Relaxed structures: P4/mmm CoPt(101) on Pnma SrCaSn(100)

4 cells of CoPt(101) on 1 of SrCaSn(100), with [1-1-1] along [010]; the film is strained by +4.1% and −3.0% in the plane and −0.7% along its normal. The learned potential PET-MAD placed the film on the substrate, for up to three pairs of terminations. DFT then relaxed up to 6 Å on each side of the interface, with the rest of the substrate held and the rest of the film rigid, and the same atoms of each slab alone.

The interface (12 Ca, 24 Co, 24 Pt, 12 Sn and 12 Sr atoms), relaxed in r2SCAN+rVV10:
84
Lattice="5.1412 0 0 0 9.6068 0 0 0 51.2" pbc="T T F"
Sr 1.284 7.885 6.68
Ca 1.282 3.959 7.314
Sn 3.857 5.95 7.934
Sn 1.285 1.097 8.525
Ca 3.857 9.056 9.17
Sr 3.857 3.086 10.14
Sr 1.288 6.578 10.569
Ca 1.284 0.694 11.68
Sn 3.856 8.554 12.38
Sn 1.285 3.751 12.614
Ca 3.856 5.484 13.347
Sr 3.856 1.752 14.42
Sr 1.285 7.855 14.783
Ca 1.285 4.123 15.856
Sn 3.856 5.856 16.589
Sn 1.285 1.053 16.823
Ca 3.856 8.927 17.555
Sr 3.856 3.052 18.628
Sr 1.285 6.555 18.992
Ca 1.285 0.68 20.065
Sn 3.856 8.554 20.798
Sn 1.285 3.751 21.031
Ca 3.856 5.484 21.764
Sr 3.856 1.752 22.837
Sr 1.285 7.855 23.201
Ca 1.285 4.123 24.273
Sn 3.856 5.856 25.006
Sn 1.285 1.053 25.24
Ca 3.862 8.862 25.874
Sr 3.857 2.914 26.872
Sr 1.319 6.471 27.778
Ca 1.304 0.578 28.476
Sn 3.868 8.657 28.913
Sr 3.962 1.603 31.304
Ca 3.988 6.64 31.265
Sn 1.411 4.392 31.416
Pt 1.572 2.804 33.559
Pt 2.812 5.295 33.608
Pt 0.286 0.452 33.714
Co 0.218 5.32 33.759
Pt 4.134 7.725 33.771
Co 1.53 7.754 33.817
Co 2.78 0.469 33.917
Co 4.1 3.008 33.914
Co 1.587 1.45 35.88
Pt 4.167 1.417 35.93
Pt 0.339 3.807 35.907
Co 2.862 3.834 35.889
Pt 1.594 6.203 35.891
Co 4.148 6.197 35.879
Co 0.278 8.619 35.93
Pt 2.854 8.608 35.975
Co 0.313 2.344 38.082
Pt 2.883 2.34 38.075
Co 1.604 4.742 38.076
Pt 4.174 4.736 38.066
Pt 0.312 7.132 38.068
Co 2.877 7.128 38.085
Pt 1.584 9.55 38.089
Co 4.161 9.544 38.085
Pt 0.325 0.846 40.243
Co 2.896 0.846 40.243
Pt 1.611 3.248 40.243
Co 4.181 3.248 40.243
Co 0.325 5.649 40.243
Pt 2.896 5.649 40.243
Co 1.611 8.051 40.243
Pt 4.181 8.051 40.243
Co 1.58 1.666 42.397
Pt 4.15 1.666 42.397
Pt 0.294 4.067 42.397
Co 2.865 4.067 42.397
Pt 1.58 6.469 42.397
Co 4.15 6.469 42.397
Co 0.294 8.871 42.397
Pt 2.865 8.871 42.397
Pt 1.548 0.084 44.551
Co 4.119 0.084 44.551
Co 0.263 2.486 44.551
Pt 2.834 2.486 44.551
Co 1.548 4.887 44.551
Pt 4.119 4.887 44.551
Pt 0.263 7.289 44.551
Co 2.834 7.289 44.551

The strained slab of P4/mmm CoPt(101) alone (24 Co and 24 Pt atoms), relaxed in r2SCAN+rVV10:
48
Lattice="5.1412 0 0 0 9.6068 0 0 0 24" pbc="T T F"
Pt 0.34 0.501 6.583
Pt 1.62 2.904 6.583
Pt 2.911 5.304 6.583
Pt 4.19 7.707 6.583
Co 2.871 0.544 6.67
Co 4.152 2.945 6.662
Co 0.3 5.347 6.67
Co 1.581 7.748 6.662
Co 1.556 1.412 8.726
Co 2.848 3.815 8.726
Co 4.127 6.215 8.726
Co 0.277 8.618 8.726
Pt 4.148 1.41 8.769
Pt 0.297 3.81 8.772
Pt 1.578 6.213 8.769
Pt 2.868 8.614 8.772
Co 0.27 2.236 10.914
Pt 2.84 2.235 10.916
Co 1.556 4.643 10.919
Pt 4.125 4.633 10.917
Pt 0.269 7.039 10.916
Co 2.841 7.039 10.914
Pt 1.555 9.436 10.917
Co 4.127 9.446 10.919
Pt 0.238 0.662 13.077
Co 2.809 0.662 13.077
Pt 1.524 3.064 13.077
Co 4.094 3.064 13.077
Co 0.238 5.465 13.077
Pt 2.809 5.465 13.077
Co 1.524 7.867 13.077
Pt 4.094 7.867 13.077
Co 1.493 1.482 15.232
Pt 4.063 1.482 15.232
Pt 0.207 3.884 15.232
Co 2.778 3.884 15.232
Pt 1.493 6.285 15.232
Co 4.063 6.285 15.232
Co 0.207 8.687 15.232
Pt 2.778 8.687 15.232
Co 0.176 2.302 17.386
Pt 2.747 2.302 17.386
Co 1.462 4.704 17.386
Pt 4.032 4.704 17.386
Pt 0.176 7.105 17.386
Co 2.747 7.105 17.386
Pt 1.462 9.507 17.386
Co 4.032 9.507 17.386
